Relaxed structures from a DFT study of B on Hf's site in HfZrO4 (P21)

They can include metastable forms and reference structures, such as a clean host or a free molecule. Learned potentials proposed many of the starting structures, and made any amorphous part.

A periodic cell (1 B, 15 Hf, 64 O and 16 Zr atoms, charge +3), relaxed in r2SCAN:
96
Lattice="-0.0046 0 10.5321 10.0993 0 5.2652 -0.0023 10.1551 5.266" pbc="T T T"
Zr 1.083 2.656 2.522
O 2.25 0.798 2.861
O 2.881 3.272 3.361
O 5.211 1.26 3.873
O 0.24 6.489 3.904
O 0.105 1.348 3.994
O 0.199 3.914 4.039
O 2.652 0.785 4.297
O 2.963 5.667 4.5
O 7.952 0.719 4.593
Hf 3.903 2.643 5.08
Hf 6.221 0.016 5.439
Hf 1.171 5.187 5.368
Hf 0.985 0.049 5.51
O 7.267 3.213 5.985
O 2.248 3.423 6.01
O 2.236 7.259 6.181
O 4.778 1.243 6.399
O 4.928 6.271 6.463
O 9.825 1.406 6.683
O 4.915 3.761 6.683
O 2.161 0.804 7.053
O 2.273 6.062 7.062
O 7.129 0.662 7.211
O 7.26 5.815 7.164
Zr 1.191 2.647 7.675
Zr 6.323 7.59 7.717
Zr 6.256 2.489 7.766
Zr 1.032 7.728 7.889
Zr 8.939 0.063 8.026
Zr 4.085 10.026 8.009
Zr 4.005 5.056 8.092
Zr 8.937 5.193 8.094
O 2.866 3.301 8.639
O 7.913 3.349 8.622
O 2.89 8.348 8.579
O 8.066 8.323 8.61
O 0.281 1.255 9.128
O 5.006 1.256 9.103
O 0.181 6.347 9.15
O 5.281 6.336 9.112
O 0.193 3.798 9.307
O 5.244 3.808 9.34
O 5.294 8.859 9.288
O 0.121 8.943 9.382
B 1.148 0.192 9.512
O 2.834 5.821 9.744
O 2.466 0.459 9.759
O 7.771 0.86 9.787
O 7.951 5.882 9.864
Hf 3.853 7.597 10.331
Hf 3.842 2.589 10.385
Hf 8.882 2.616 10.353
Hf 9.028 7.74 10.447
Hf 6.17 0.006 10.625
Hf 1.153 5.08 10.69
Hf 6.277 5.101 10.695
O 7.275 8.367 11.213
O 2.224 8.455 11.234
O 2.157 3.234 11.275
O 7.225 3.288 11.268
O 4.715 1.2 11.674
O 4.862 6.339 11.684
O 9.779 1.336 11.812
O 9.889 6.375 11.793
O 4.838 3.761 11.897
O 9.948 3.878 11.883
O 4.861 8.877 11.879
O 9.929 8.89 11.989
O 2.168 5.809 12.393
O 7.06 0.646 12.474
O 7.185 5.755 12.469
Zr 1.217 7.642 12.942
Zr 6.274 7.635 12.945
Zr 6.23 2.555 13.01
Zr 8.8 0.051 13.319
Zr 3.861 5.058 13.269
Zr 8.891 5.067 13.325
Zr 3.822 10.092 13.251
O 7.949 3.193 13.875
O 2.946 8.196 13.892
O 7.947 8.296 13.874
O 5.303 6.326 14.378
O 5.279 8.888 14.512
O 5.272 3.804 14.58
O 0.467 9.123 14.591
O 7.93 5.787 15.113
Hf 4.036 7.464 15.505
Hf 8.865 7.607 15.636
Hf 8.976 2.517 15.705
Hf 6.288 5.007 15.967
O 7.238 8.397 16.499
O 9.932 6.417 17.006
O 4.834 8.782 17.104
O 9.888 3.922 17.18
O 9.899 8.945 17.221

A periodic cell (16 Hf, 64 O and 16 Zr atoms), relaxed in HSE06:
96
Lattice="-0.0046 0 10.5321 10.0993 0 5.2652 -0.0023 10.1551 5.266" pbc="T T T"
O 2.17 0.723 1.927
Zr 1.18 2.549 2.469
Zr 3.868 0.011 2.796
O 2.878 3.262 3.339
O 0.179 1.276 3.852
O 5.23 1.276 3.851
O 0.179 6.354 3.852
O 0.186 3.818 4.058
O 2.858 0.734 4.558
O 7.909 0.734 4.558
O 2.858 5.812 4.558
Hf 3.873 2.542 5.094
Hf 1.174 0.003 5.438
Hf 6.224 0.003 5.437
Hf 1.174 5.08 5.438
O 2.189 3.274 5.974
O 7.24 3.274 5.973
O 2.189 8.351 5.974
O 4.86 1.279 6.474
O 9.91 1.279 6.473
O 4.86 6.356 6.474
O 4.867 3.815 6.68
O 2.168 0.723 7.193
O 7.218 0.723 7.193
O 2.168 5.801 7.193
O 7.219 5.801 7.193
Zr 1.178 2.549 7.735
Zr 6.229 2.55 7.735
Zr 1.178 7.627 7.735
Zr 6.228 7.627 7.735
Zr 3.866 0.011 8.062
Zr 8.917 0.011 8.062
Zr 3.866 5.088 8.062
Zr 8.917 5.088 8.062
O 2.876 3.262 8.605
O 7.926 3.262 8.604
O 2.876 8.339 8.605
O 7.926 8.339 8.604
O 0.177 1.276 9.118
O 5.228 1.276 9.117
O 0.177 6.354 9.118
O 5.228 6.354 9.117
O 0.184 3.818 9.324
O 5.234 3.818 9.323
O 0.184 8.895 9.324
O 5.234 8.895 9.323
O 2.856 0.734 9.824
O 7.907 0.735 9.824
O 2.856 5.812 9.824
O 7.907 5.812 9.824
Hf 3.87 2.542 10.36
Hf 8.921 2.542 10.359
Hf 3.871 7.619 10.36
Hf 8.921 7.619 10.359
Hf 1.171 0.003 10.704
Hf 6.222 0.003 10.703
Hf 1.171 5.08 10.704
Hf 6.222 5.08 10.703
O 2.187 3.274 11.24
O 7.237 3.274 11.239
O 2.186 8.351 11.24
O 7.237 8.351 11.239
O 4.857 1.279 11.74
O 9.908 1.279 11.739
O 4.857 6.356 11.74
O 9.908 6.356 11.739
O 4.865 3.815 11.946
O 9.916 3.815 11.945
O 4.865 8.892 11.946
O 9.916 8.892 11.945
O 7.216 0.723 12.459
O 2.165 5.801 12.459
O 7.216 5.801 12.459
Zr 6.226 2.55 13.001
Zr 1.175 7.627 13.001
Zr 6.226 7.627 13.001
Zr 8.914 0.011 13.328
Zr 3.864 5.088 13.328
Zr 8.914 5.088 13.328
O 7.924 3.262 13.87
O 2.873 8.339 13.871
O 7.924 8.339 13.87
O 5.226 6.354 14.383
O 5.232 3.818 14.589
O 0.181 8.895 14.59
O 5.232 8.895 14.589
O 7.905 5.812 15.09
Hf 8.919 2.542 15.626
Hf 3.868 7.619 15.626
Hf 8.919 7.619 15.626
Hf 6.22 5.08 15.969
O 7.235 8.351 16.505
O 9.906 6.356 17.005
O 9.914 3.815 17.211
O 4.863 8.892 17.212
O 9.914 8.892 17.211

A periodic cell (1 B, 15 Hf, 64 O and 16 Zr atoms, charge +3), relaxed in HSE06:
96
Lattice="-0.0046 0 10.5321 10.0993 0 5.2652 -0.0023 10.1551 5.266" pbc="T T T"
O 2.138 0.428 1.859
Zr 1.194 2.539 2.446
O 2.856 3.284 3.288
O 0.108 1.305 3.717
O 5.224 1.28 3.827
O 0.207 6.492 3.846
O 0.237 3.872 4.003
O 2.78 0.81 4.415
Hf 3.862 2.554 5.064
Hf 6.262 0.03 5.396
Hf 1.198 5.143 5.413
B 0.169 9.885 5.778
O 7.257 3.259 5.982
O 2.25 3.404 5.96
O 2.232 8.567 6.062
O 9.893 1.015 6.246
O 4.863 1.255 6.394
O 4.937 6.324 6.413
O 4.899 3.789 6.678
O 7.311 5.843 7.123
O 2.271 5.985 7.101
O 7.184 0.728 7.187
O 2.228 0.801 7.221
Zr 6.251 2.541 7.708
Zr 1.175 2.593 7.684
Zr 6.307 7.594 7.705
Zr 1.189 7.622 7.865
Zr 3.885 5.081 8.002
Zr 8.97 5.093 8.027
Zr 8.817 0.01 8.146
Zr 3.998 10.101 8.113
O 2.862 3.292 8.646
O 7.932 3.311 8.575
O 7.963 8.329 8.617
O 2.895 8.344 8.66
O 4.893 1.245 9.12
O 5.258 6.338 9.065
O 0.215 6.36 9.135
O 5.3 3.826 9.29
O 0.189 3.866 9.284
O 5.275 8.887 9.298
O 0.167 8.903 9.448
O 7.779 0.849 9.77
O 2.881 5.798 9.781
O 7.952 5.807 9.768
Hf 8.941 2.589 10.314
Hf 3.933 7.562 10.333
Hf 3.978 2.701 10.38
Hf 8.882 7.592 10.384
Hf 6.192 0.011 10.707
Hf 1.218 5.019 10.654
Hf 6.293 5.083 10.672
Hf 1.217 10.139 10.728
O 2.204 3.173 11.214
O 7.26 3.293 11.236
O 2.341 8.428 11.3
O 7.285 8.417 11.262
O 9.944 1.26 11.582
O 4.763 1.254 11.708
O 4.919 6.329 11.718
O 9.968 6.402 11.757
O 4.905 3.815 11.918
O 9.923 3.851 11.892
O 4.926 8.845 11.901
O 9.954 8.923 12.064
O 7.197 0.759 12.418
O 2.253 5.794 12.376
O 7.295 5.862 12.386
Zr 6.282 2.545 13.002
Zr 1.339 7.53 12.966
Zr 6.301 7.609 12.983
Zr 3.909 10.062 13.132
Zr 8.909 0.03 13.311
Zr 3.918 5.078 13.314
Zr 8.945 5.114 13.311
O 7.874 3.383 13.89
O 7.957 8.343 13.913
O 2.827 8.486 13.989
O 10.09 1.457 14.117
O 5.247 6.361 14.354
O 5.279 8.886 14.54
O 5.201 3.823 14.579
O 7.81 0.846 14.997
O 2.834 5.933 14.994
O 7.917 5.863 15.053
Hf 8.945 2.519 15.531
Hf 3.99 7.594 15.571
Hf 8.929 7.583 15.691
Hf 6.286 5.028 15.942
O 1.892 9.91 16.418
O 7.302 8.444 16.526
O 9.985 6.29 16.98
O 9.941 3.703 17.184
O 4.885 8.852 17.183
O 10.059 8.856 17.391
O 10.011 9.288 20.337

A periodic cell (1 B, 15 Hf, 64 O and 16 Zr atoms, charge +2, net moment 1 μB), relaxed in HSE06:
96
Lattice="-0.0046 0 10.5321 10.0993 0 5.2652 -0.0023 10.1551 5.266" pbc="T T T"
O 2.047 0.507 1.682
Zr 1.061 2.652 2.472
O 2.861 3.254 3.304
O 5.276 1.284 3.841
O 0.197 6.387 3.835
O 0.228 1.297 3.876
O 0.188 3.859 4.032
O 2.846 0.745 4.426
O 2.874 5.817 4.527
O 7.926 0.754 4.555
Hf 3.852 2.562 5.06
Hf 6.279 0.026 5.419
Hf 1.187 5.118 5.444
Hf 1.191 0.032 5.451
B 1.018 9.058 5.53
O 2.069 8.14 5.866
O 2.198 3.308 5.957
O 7.249 3.258 5.989
O 4.858 1.262 6.403
O 4.902 6.338 6.441
O 0.025 8.945 6.596
O 9.717 1.444 6.686
O 4.887 3.793 6.688
O 7.258 5.854 7.149
O 7.135 0.681 7.234
O 2.216 0.768 7.243
O 2.185 5.78 7.208
Zr 6.26 2.532 7.716
Zr 1.163 2.591 7.738
Zr 6.285 7.622 7.688
Zr 1.213 7.577 7.811
Zr 8.957 0.078 8.046
Zr 3.896 5.072 8.035
Zr 8.93 5.142 8.041
Zr 4.007 10.129 8.114
O 7.919 3.321 8.595
O 2.918 8.344 8.564
O 8.007 8.35 8.591
O 2.872 3.254 8.67
O 0.056 1.403 8.973
O 0.2 6.373 9.144
O 5.257 6.366 9.077
O 4.906 1.257 9.152
O 5.276 3.838 9.318
O 0.191 3.868 9.322
O 0.206 8.929 9.345
O 5.278 8.914 9.265
O 7.838 0.822 9.752
O 2.888 5.821 9.811
O 7.924 5.844 9.802
Hf 8.92 2.577 10.349
Hf 3.904 7.589 10.336
Hf 8.9 7.597 10.348
Hf 3.938 2.716 10.415
Hf 6.2 0.031 10.676
Hf 1.182 5.112 10.691
Hf 6.261 5.114 10.69
O 1.823 0.289 10.949
O 7.234 3.29 11.238
O 7.288 8.384 11.232
O 2.181 3.259 11.262
O 2.28 8.419 11.256
O 4.748 1.268 11.734
O 9.916 1.293 11.684
O 4.894 6.36 11.714
O 9.918 6.385 11.764
O 4.886 3.84 11.927
O 9.905 3.844 11.924
O 4.933 8.861 11.877
O 7.207 0.765 12.432
O 7.248 5.816 12.433
O 2.202 5.855 12.433
Zr 6.269 2.583 13.011
Zr 1.232 7.643 13.012
Zr 6.31 7.618 12.996
Zr 3.933 10.078 13.133
Zr 8.924 0.077 13.317
Zr 3.857 5.087 13.321
Zr 8.929 5.104 13.341
O 8.017 8.34 13.814
O 7.881 3.345 13.903
O 2.917 8.422 13.901
O 5.228 6.362 14.355
O 5.304 8.897 14.53
O 5.209 3.826 14.581
O 0.353 8.914 14.807
O 7.9 5.882 15.074
Hf 8.986 2.504 15.626
Hf 3.938 7.583 15.571
Hf 8.929 7.651 15.628
Hf 6.261 5.044 15.95
O 7.266 8.44 16.492
O 9.949 6.424 16.992
O 4.844 8.877 17.149
O 9.938 3.926 17.194
O 10.002 8.938 17.292

A periodic cell (1 B, 15 Hf, 64 O and 16 Zr atoms, charge +1), relaxed in HSE06:
96
Lattice="-0.0046 0 10.5321 10.0993 0 5.2652 -0.0023 10.1551 5.266" pbc="T T T"
O 2.093 0.604 1.779
Zr 1.091 2.564 2.419
O 2.863 3.243 3.297
O 5.239 1.274 3.807
O 0.209 6.394 3.848
O 0.208 1.288 3.882
O 0.183 3.847 4.031
O 2.837 0.737 4.447
O 7.9 0.759 4.549
O 2.884 5.793 4.541
Hf 3.845 2.552 5.045
Hf 1.183 0.03 5.44
Hf 6.254 0.013 5.399
Hf 1.181 5.107 5.44
B 1.105 9.194 5.546
O 2.063 8.121 5.875
O 2.188 3.288 5.95
O 7.235 3.257 5.989
O 4.844 1.253 6.39
O 4.893 6.337 6.451
O 0.032 8.973 6.602
O 9.651 1.445 6.693
O 4.877 3.788 6.688
O 7.107 0.663 7.233
O 2.169 5.753 7.214
O 7.256 5.843 7.161
O 2.2 0.746 7.262
Zr 6.249 2.517 7.715
Zr 1.159 2.588 7.736
Zr 6.281 7.624 7.702
Zr 1.201 7.59 7.784
Zr 8.951 0.069 8.037
Zr 3.885 5.064 8.042
Zr 8.94 5.129 8.054
Zr 3.93 10.14 8.053
O 7.902 3.324 8.596
O 2.911 8.319 8.561
O 8.014 8.351 8.601
O 2.869 3.234 8.665
O 0.017 1.424 8.956
O 4.909 1.251 9.129
O 0.197 6.377 9.146
O 5.26 6.355 9.079
O 5.26 3.822 9.328
O 0.193 3.871 9.321
O 0.199 8.922 9.342
O 5.267 8.898 9.263
O 7.828 0.823 9.749
O 2.89 5.812 9.816
O 7.939 5.856 9.815
Hf 8.926 2.574 10.339
Hf 3.901 7.59 10.328
Hf 3.923 2.689 10.415
Hf 8.949 7.636 10.356
Hf 6.205 0.02 10.673
Hf 1.178 5.117 10.701
Hf 6.27 5.105 10.683
O 1.834 0.342 10.903
O 7.237 3.288 11.235
O 7.298 8.382 11.23
O 2.193 3.298 11.253
O 2.271 8.416 11.253
O 4.783 1.264 11.703
O 9.916 1.29 11.677
O 4.898 6.353 11.707
O 9.903 6.384 11.77
O 4.882 3.828 11.928
O 9.9 3.843 11.926
O 4.921 8.856 11.874
O 7.218 0.755 12.43
O 7.236 5.805 12.441
O 2.204 5.867 12.441
Zr 6.259 2.569 13.003
Zr 6.298 7.613 12.989
Zr 1.229 7.658 13.019
Zr 3.926 10.073 13.14
Zr 8.928 0.074 13.32
Zr 3.854 5.078 13.32
Zr 8.927 5.104 13.346
O 8.006 8.321 13.82
O 7.874 3.341 13.9
O 2.928 8.399 13.895
O 5.225 6.36 14.358
O 5.298 8.895 14.53
O 5.213 3.82 14.583
O 0.386 8.947 14.806
O 7.902 5.869 15.088
Hf 8.973 2.509 15.623
Hf 3.924 7.588 15.583
Hf 8.934 7.645 15.631
Hf 6.252 5.046 15.956
O 7.264 8.427 16.496
O 9.941 6.416 17.008
O 9.949 3.905 17.191
O 4.844 8.873 17.15
O 9.99 8.933 17.281

A periodic cell (1 B, 15 Hf, 64 O and 16 Zr atoms, charge -1), relaxed in HSE06:
96
Lattice="-0.0046 0 10.5321 10.0993 0 5.2652 -0.0023 10.1551 5.266" pbc="T T T"
O 2.212 0.604 1.77
Zr 1.105 2.529 2.402
O 2.846 3.231 3.326
O 0.225 1.259 3.855
O 5.251 1.268 3.869
O 0.189 6.325 3.861
O 0.167 3.794 4.041
O 2.852 0.744 4.522
O 2.842 5.826 4.546
O 7.879 0.73 4.578
Hf 3.853 2.545 5.091
Hf 1.156 0.011 5.417
Hf 1.159 5.069 5.422
O 2.304 8.668 5.934
O 7.226 3.243 5.978
O 2.202 3.311 5.987
O 4.877 6.322 6.432
O 4.818 1.26 6.466
O 9.733 1.391 6.638
O 4.865 3.796 6.694
O 2.21 5.915 7.128
O 2.158 0.707 7.229
O 7.137 0.674 7.227
O 7.223 5.792 7.177
Zr 1.135 2.542 7.748
Zr 6.212 2.513 7.736
Zr 6.241 7.595 7.732
Zr 1.118 7.683 7.711
Zr 8.949 0.019 7.995
Zr 3.838 5.069 8.041
Zr 8.907 5.096 8.078
Zr 3.939 10.129 8.146
O 2.861 3.22 8.63
O 7.894 3.279 8.605
O 2.845 8.354 8.609
O 7.842 8.366 8.633
O 0.011 1.398 8.982
O 5.132 1.262 9.128
O 5.194 6.337 9.081
O 0.173 6.395 9.098
O 5.219 3.807 9.337
O 0.179 3.86 9.327
O 0.176 8.914 9.296
O 5.19 8.879 9.357
O 7.887 0.762 9.799
O 2.837 5.796 9.801
O 7.895 5.84 9.812
O 2.833 0.577 10.014
Hf 8.909 2.527 10.345
Hf 3.875 2.564 10.397
Hf 3.828 7.587 10.366
Hf 8.975 7.692 10.351
Hf 6.237 0.001 10.715
Hf 1.146 5.108 10.711
Hf 6.236 5.085 10.684
Hf 6.222 10.146 10.727
O 2.176 3.28 11.241
O 7.236 3.283 11.234
O 7.215 8.345 11.235
O 2.175 8.367 11.239
O 9.936 1.29 11.681
O 4.853 6.333 11.707
O 9.934 6.345 11.714
O 4.851 1.264 11.758
O 4.856 3.798 11.941
O 9.903 3.821 11.944
O 9.825 8.807 11.984
O 4.84 8.875 11.968
O 7.228 0.75 12.442
O 2.164 5.802 12.443
O 7.216 5.798 12.446
Zr 6.246 2.543 13
Zr 6.241 7.617 12.986
Zr 1.127 7.672 13.018
Zr 3.825 5.064 13.314
Zr 8.908 5.093 13.335
Zr 3.831 10.102 13.325
O 7.873 3.325 13.892
O 2.9 8.278 13.851
O 7.886 8.33 13.893
O 5.212 6.337 14.355
O 0.119 8.833 14.44
O 5.195 3.807 14.596
O 5.23 8.876 14.611
O 7.905 5.829 15.093
Hf 8.95 2.48 15.629
Hf 3.908 7.58 15.594
Hf 8.907 7.65 15.611
Hf 6.246 5.035 15.955
B 2.345 10.057 16.36
O 7.231 8.363 16.509
O 9.892 6.393 17.011
O 9.886 8.924 17.137
O 9.931 3.875 17.207
O 4.887 8.877 17.241
Zr 8.949 10.15 18.619

A periodic cell (1 B, 15 Hf, 64 O and 16 Zr atoms, net moment 1 μB), relaxed in HSE06:
96
Lattice="-0.0046 0 10.5321 10.0993 0 5.2652 -0.0023 10.1551 5.266" pbc="T T T"
O 2.217 0.613 1.778
Zr 1.102 2.524 2.401
O 2.842 3.234 3.327
O 0.221 1.259 3.862
O 5.244 1.278 3.876
O 0.191 6.356 3.857
O 0.171 3.806 4.035
O 2.856 0.734 4.524
O 2.845 5.827 4.541
O 7.861 0.727 4.554
Hf 3.847 2.548 5.091
Hf 1.158 0.008 5.42
Hf 1.165 5.065 5.416
Hf 6.209 0.015 5.466
O 2.283 8.675 5.923
O 7.226 3.241 5.976
O 2.196 3.311 5.987
O 4.909 6.345 6.444
O 4.808 1.27 6.474
O 9.732 1.376 6.637
O 4.868 3.807 6.689
O 2.229 5.933 7.113
O 2.148 0.709 7.221
O 7.137 0.675 7.223
O 7.24 5.805 7.175
Zr 1.136 2.539 7.744
Zr 6.214 2.519 7.738
Zr 6.264 7.597 7.716
Zr 1.129 7.673 7.722
Zr 8.942 0.02 8.006
Zr 3.845 5.072 8.04
Zr 8.925 5.103 8.073
Zr 3.946 10.132 8.14
O 2.855 3.228 8.625
O 7.895 3.29 8.602
O 8.008 8.317 8.62
O 2.863 8.355 8.601
O 0.013 1.369 8.977
O 5.129 1.26 9.126
O 5.213 6.339 9.079
O 0.175 6.381 9.092
O 0.172 3.835 9.321
O 5.216 3.805 9.332
O 0.171 8.906 9.31
O 5.248 8.879 9.326
O 7.875 0.772 9.798
O 2.846 5.799 9.795
O 7.897 5.817 9.831
O 2.827 0.585 10.008
Hf 8.902 2.543 10.335
Hf 3.858 7.589 10.345
Hf 3.867 2.562 10.392
Hf 8.893 7.614 10.46
Hf 6.214 0.008 10.69
Hf 1.149 5.083 10.682
Hf 6.221 5.075 10.688
O 2.174 3.276 11.239
O 7.228 3.284 11.241
O 2.186 8.345 11.214
O 7.176 8.337 11.23
O 9.905 1.282 11.679
O 4.848 6.334 11.714
O 9.937 6.315 11.732
O 4.844 1.268 11.756
O 4.849 3.803 11.937
O 9.902 3.811 11.939
O 9.809 8.78 11.994
O 4.823 8.882 11.958
O 7.193 0.753 12.437
O 2.164 5.8 12.426
O 7.223 5.816 12.439
Zr 1.178 7.606 12.95
Zr 6.225 2.562 13.004
Zr 6.218 7.619 13.001
Zr 8.896 0.072 13.291
Zr 3.831 5.059 13.319
Zr 8.901 5.077 13.336
Zr 3.821 10.115 13.319
O 7.869 3.314 13.89
O 2.853 8.295 13.863
O 7.87 8.336 13.899
O 5.204 6.34 14.36
O 0.03 8.849 14.489
O 5.194 3.813 14.59
O 5.207 8.872 14.606
O 7.902 5.83 15.09
Hf 8.943 2.464 15.635
Hf 3.896 7.578 15.607
Hf 8.906 7.641 15.608
Hf 6.251 5.031 15.958
B 2.348 10.069 16.365
O 7.251 8.389 16.528
O 9.905 6.375 16.984
O 9.929 3.869 17.202
O 4.89 8.874 17.23
O 9.92 8.914 17.183

A periodic cell (16 Hf, 64 O and 16 Zr atoms), relaxed in DD-RSH-CAM:
96
Lattice="-0.0046 0 10.5321 10.0993 0 5.2652 -0.0023 10.1551 5.266" pbc="T T T"
O 2.195 0.748 1.908
Zr 1.186 2.534 2.47
O 2.853 3.287 3.358
O 0.16 1.268 3.827
O 5.211 1.268 3.827
O 0.16 6.346 3.827
O 0.164 3.81 4.08
O 2.84 0.756 4.54
O 7.891 0.756 4.54
O 2.84 5.834 4.54
Hf 3.866 2.527 5.096
Hf 1.18 5.066 5.436
O 2.207 3.296 5.992
O 7.258 3.296 5.991
O 2.207 8.373 5.992
O 4.882 1.271 6.452
O 9.932 1.271 6.451
O 4.882 6.348 6.452
O 4.886 3.807 6.705
O 2.193 0.748 7.174
O 7.244 0.748 7.174
O 2.193 5.826 7.174
O 7.244 5.825 7.174
Zr 1.184 2.534 7.736
Zr 6.234 2.534 7.736
Zr 1.183 7.611 7.736
Zr 6.234 7.611 7.735
Zr 3.86 5.072 8.062
Zr 8.911 5.072 8.061
Zr 3.86 10.15 8.062
O 2.85 3.287 8.624
O 7.901 3.286 8.623
O 2.85 8.364 8.624
O 7.901 8.364 8.623
O 0.158 1.268 9.093
O 5.209 1.268 9.093
O 0.158 6.346 9.093
O 5.209 6.346 9.093
O 0.162 3.81 9.346
O 5.213 3.81 9.345
O 0.162 8.887 9.346
O 5.213 8.887 9.345
O 2.837 0.756 9.806
O 7.888 0.756 9.806
O 2.838 5.834 9.806
O 7.888 5.834 9.806
Hf 3.864 2.527 10.362
Hf 8.915 2.527 10.361
Hf 3.864 7.605 10.362
Hf 8.915 7.604 10.361
Hf 1.178 5.066 10.702
Hf 6.229 5.066 10.701
Hf 1.178 10.143 10.702
Hf 6.229 10.143 10.701
O 2.205 3.296 11.258
O 7.256 3.296 11.257
O 2.205 8.373 11.258
O 7.256 8.373 11.257
O 4.879 1.271 11.718
O 9.93 1.271 11.717
O 4.879 6.348 11.718
O 9.93 6.348 11.717
O 4.884 3.807 11.971
O 9.935 3.807 11.97
O 4.884 8.884 11.971
O 9.935 8.884 11.97
O 7.241 0.748 12.44
O 2.191 5.826 12.44
O 7.241 5.825 12.44
Zr 6.232 2.534 13.001
Zr 1.181 7.611 13.002
Zr 6.232 7.611 13.002
Zr 3.858 5.072 13.328
Zr 8.909 5.072 13.327
Zr 3.858 10.15 13.328
Zr 8.909 10.15 13.327
O 7.899 3.287 13.889
O 2.848 8.364 13.89
O 7.899 8.364 13.889
O 5.206 6.346 14.359
O 5.21 3.81 14.611
O 0.159 8.887 14.612
O 5.21 8.887 14.611
O 7.886 5.834 15.072
Hf 8.912 2.527 15.627
Hf 3.862 7.604 15.628
Hf 8.912 7.604 15.627
Hf 6.226 5.066 15.967
Hf 1.176 10.143 15.968
Hf 6.226 10.143 15.967
O 7.253 8.373 16.523
O 9.928 6.348 16.983
O 9.933 3.807 17.236
O 4.882 8.884 17.237
O 9.933 8.884 17.236
Zr 8.906 10.15 18.593

A periodic cell (1 B, 15 Hf, 64 O and 16 Zr atoms, charge +3), relaxed in DD-RSH-CAM:
96
Lattice="-0.0046 0 10.5321 10.0993 0 5.2652 -0.0023 10.1551 5.266" pbc="T T T"
O 2.154 0.442 1.836
Zr 1.194 2.536 2.451
O 2.842 3.298 3.301
O 0.083 1.311 3.693
O 5.207 1.273 3.81
O 0.188 6.489 3.827
O 0.225 3.872 4.016
O 2.768 0.823 4.408
Hf 3.857 2.544 5.068
Hf 6.269 0.02 5.395
Hf 1.205 5.143 5.408
B 0.168 9.875 5.794
O 7.271 3.27 5.994
O 2.268 3.427 5.978
O 2.241 8.584 6.083
O 9.892 1.006 6.243
O 4.872 1.241 6.382
O 4.951 6.314 6.391
O 4.914 3.784 6.695
O 7.333 5.861 7.104
O 2.292 6.008 7.083
O 7.196 0.747 7.177
O 2.246 0.815 7.215
Zr 6.254 2.538 7.713
Zr 1.179 2.583 7.685
Zr 6.312 7.577 7.707
Zr 1.193 7.614 7.863
Zr 3.878 5.074 7.99
Zr 8.966 5.085 8.024
Zr 8.807 0.005 8.141
Zr 3.992 10.083 8.108
O 7.913 3.334 8.59
O 7.941 8.349 8.633
O 2.847 3.311 8.662
O 2.874 8.366 8.678
O 5.235 6.335 9.04
O 4.879 1.251 9.095
O 0.195 6.357 9.112
O 5.287 3.825 9.306
O 0.174 3.86 9.293
O 5.26 8.883 9.311
O 0.155 8.895 9.467
O 7.928 5.829 9.744
O 7.761 0.863 9.757
O 2.858 5.819 9.758
Hf 8.939 2.578 10.311
Hf 3.93 7.552 10.332
Hf 3.983 2.688 10.383
Hf 8.875 7.582 10.386
Hf 1.219 5.006 10.645
Hf 6.303 5.074 10.669
Hf 1.228 10.12 10.733
O 2.22 3.187 11.228
O 7.279 3.31 11.253
O 2.363 8.44 11.32
O 7.303 8.433 11.28
O 9.966 1.259 11.566
O 4.785 1.241 11.694
O 4.933 6.318 11.698
O 9.979 6.399 11.742
O 4.917 3.803 11.93
O 9.94 3.848 11.902
O 4.945 8.838 11.916
O 9.966 8.923 12.093
O 7.221 0.773 12.408
O 2.271 5.804 12.355
O 7.316 5.88 12.372
Zr 6.287 2.529 13.006
Zr 1.348 7.518 12.975
Zr 6.307 7.599 12.985
Zr 3.907 10.049 13.129
Zr 8.907 0.014 13.318
Zr 3.915 5.064 13.308
Zr 8.942 5.101 13.306
O 7.856 3.397 13.902
O 7.937 8.36 13.928
O 2.822 8.489 13.992
O 10.072 1.459 14.099
O 5.226 6.361 14.332
O 5.189 3.817 14.591
O 5.271 8.88 14.554
O 7.796 0.86 14.985
O 2.818 5.948 14.97
O 7.897 5.876 15.032
Hf 8.942 2.508 15.533
Hf 3.982 7.587 15.571
Hf 8.921 7.566 15.689
Hf 6.291 5.016 15.94
Hf 6.2 10.147 15.975
O 1.878 9.913 16.43
O 7.322 8.456 16.545
O 10.001 6.283 16.967
O 9.953 3.696 17.198
O 4.904 8.841 17.202
O 10.083 8.859 17.421
O 9.989 9.286 20.361
